Relaxed structures: Im-3m Na(100) on Pm-3m ErMg(100)

4 cells of Na(100) on 5 of ErMg(100), with [010] along [012]; the film is strained by +0.2% and +0.2% in the plane and +0.3% along its normal. The learned potential PET-MAD placed the film on the substrate, for up to three pairs of terminations. DFT then relaxed up to 6 Å on each side of the interface, with the rest of the substrate held and the rest of the film rigid, and the same atoms of each slab alone.

The interface (Er20Mg20Na24), relaxed in r2SCAN+rVV10:
64
Lattice="3.7485 7.497 0 -7.497 3.7485 0 0 0 40.32" pbc="T T F"
Mg -1.874 1.875 6.955
Mg -5.623 5.623 6.955
Mg -1.874 5.623 6.955
Mg 1.874 5.623 6.955
Mg -1.874 9.372 6.955
Er -0.002 0 8.94
Er -3.75 3.749 8.94
Er -0.002 3.749 8.94
Er -3.75 7.497 8.94
Er -0.002 7.497 8.94
Mg -1.873 1.874 10.881
Mg -5.621 5.622 10.881
Mg -1.873 5.622 10.881
Mg 1.876 5.622 10.881
Mg -1.873 9.371 10.881
Er 0 0 12.785
Er -3.748 3.748 12.785
Er 0 3.748 12.785
Er -3.748 7.497 12.785
Er 0 7.497 12.785
Mg -1.874 1.874 14.659
Mg -5.623 5.623 14.659
Mg -1.874 5.623 14.659
Mg 1.874 5.623 14.659
Mg -1.874 9.371 14.659
Er -0.006 0.002 16.488
Er 0.001 3.748 16.477
Er -3.745 3.757 16.489
Er -3.75 7.491 16.488
Er 0.007 7.496 16.488
Mg -1.873 1.89 18.314
Mg -5.636 5.622 18.312
Mg -1.858 5.623 18.311
Mg 1.874 5.611 18.309
Mg -1.87 9.373 18.287
Er -3.774 3.771 20.113
Er 0.002 3.754 20.09
Er -3.717 7.478 20.102
Er 0.023 7.525 20.114
Er 3.729 7.468 20.106
Na -1.984 2.079 22.691
Na 2.022 5.393 22.711
Na -5.832 5.513 22.686
Na -1.666 5.768 22.714
Na -1.867 9.385 23.312
Na -0.069 3.711 25.242
Na -3.785 5.501 25.211
Na 1.615 7.465 25.186
Na -6.641 4.447 27.082
Na -4.607 8.428 27.099
Na -3.041 2.707 27.2
Na -1.097 6.632 27.217
Na -0.104 3.685 29.478
Na -3.852 5.559 29.478
Na 1.771 7.433 29.478
Na -1.978 9.308 29.478
Na -2.923 2.737 31.561
Na -6.672 4.612 31.561
Na -1.049 6.486 31.561
Na -4.798 8.36 31.561
Na -0.11 3.678 33.673
Na -3.858 5.552 33.673
Na 1.764 7.426 33.673
Na -1.984 9.301 33.673

The strained slab of Im-3m Na(100) alone (Na24), relaxed in r2SCAN+rVV10:
24
Lattice="3.7485 7.497 0 -7.497 3.7485 0 0 0 24" pbc="T T F"
Na -2.915 2.76 6.56
Na -6.663 4.634 6.56
Na -1.04 6.509 6.56
Na -4.789 8.383 6.56
Na -0.105 3.697 8.696
Na -3.854 5.571 8.696
Na 1.769 7.445 8.696
Na -1.979 9.32 8.696
Na -2.918 2.759 10.864
Na -6.667 4.633 10.864
Na -1.044 6.507 10.864
Na -4.793 8.382 10.864
Na -0.106 3.697 13.059
Na -3.855 5.571 13.059
Na 1.768 7.446 13.059
Na -1.981 9.32 13.059
Na -2.926 2.75 15.142
Na -6.674 4.624 15.142
Na -1.052 6.498 15.142
Na -4.8 8.372 15.142
Na -0.113 3.69 17.254
Na -3.861 5.564 17.254
Na 1.762 7.439 17.254
Na -1.987 9.313 17.254

The interface (Er20Mg20Na24), relaxed in r2SCAN+rVV10:
64
Lattice="3.7485 7.497 0 -7.497 3.7485 0 0 0 40.32" pbc="T T F"
Er -0.003 0.002 7.263
Er -3.752 3.751 7.263
Er -0.003 3.751 7.263
Er -3.752 7.499 7.263
Er -0.003 7.499 7.263
Mg -1.875 1.878 9.132
Mg -5.623 5.626 9.132
Mg -1.875 5.626 9.132
Mg 1.873 5.626 9.132
Mg -1.875 9.375 9.132
Er -3.754 3.75 11.059
Er -0.006 3.75 11.059
Er -3.754 7.499 11.059
Er -0.006 7.499 11.059
Er 3.743 7.499 11.059
Mg -1.874 1.874 12.992
Mg -5.623 5.623 12.992
Mg -1.874 5.623 12.992
Mg 1.874 5.623 12.992
Mg -1.874 9.371 12.992
Er 0 0 14.866
Er -3.748 3.748 14.866
Er 0 3.748 14.866
Er -3.748 7.497 14.866
Er 0 7.497 14.866
Mg -1.868 1.875 16.68
Mg -5.622 5.629 16.679
Mg -1.874 5.617 16.679
Mg 1.869 5.623 16.679
Mg -1.873 9.371 16.683
Er -3.745 3.737 18.526
Er -7.484 3.751 18.525
Er -3.75 7.508 18.524
Er -0.009 7.495 18.526
Er 0.001 3.75 18.552
Mg -1.829 1.833 20.513
Mg -1.915 5.586 20.515
Mg -5.581 5.665 20.514
Mg 1.839 5.664 20.513
Mg -1.876 9.368 20.453
Na -3.664 3.546 22.516
Na -7.293 3.834 22.525
Na -0.192 7.414 22.522
Na -3.832 7.699 22.529
Na 0 3.75 23.195
Na -3.73 5.614 25
Na 1.88 7.499 25.011
Na -1.865 9.373 25.071
Na -2.619 2.863 26.884
Na -6.599 4.872 26.878
Na -0.881 6.381 26.886
Na -4.865 8.377 26.87
Na 0.007 3.749 29.249
Na -3.742 5.623 29.249
Na 1.881 7.497 29.249
Na -1.868 9.372 29.249
Na -2.813 2.801 31.331
Na -6.561 4.676 31.331
Na -0.939 6.55 31.331
Na -4.687 8.424 31.331
Na 0.001 3.742 33.443
Na -3.748 5.616 33.443
Na 1.875 7.491 33.443
Na -1.874 9.365 33.443
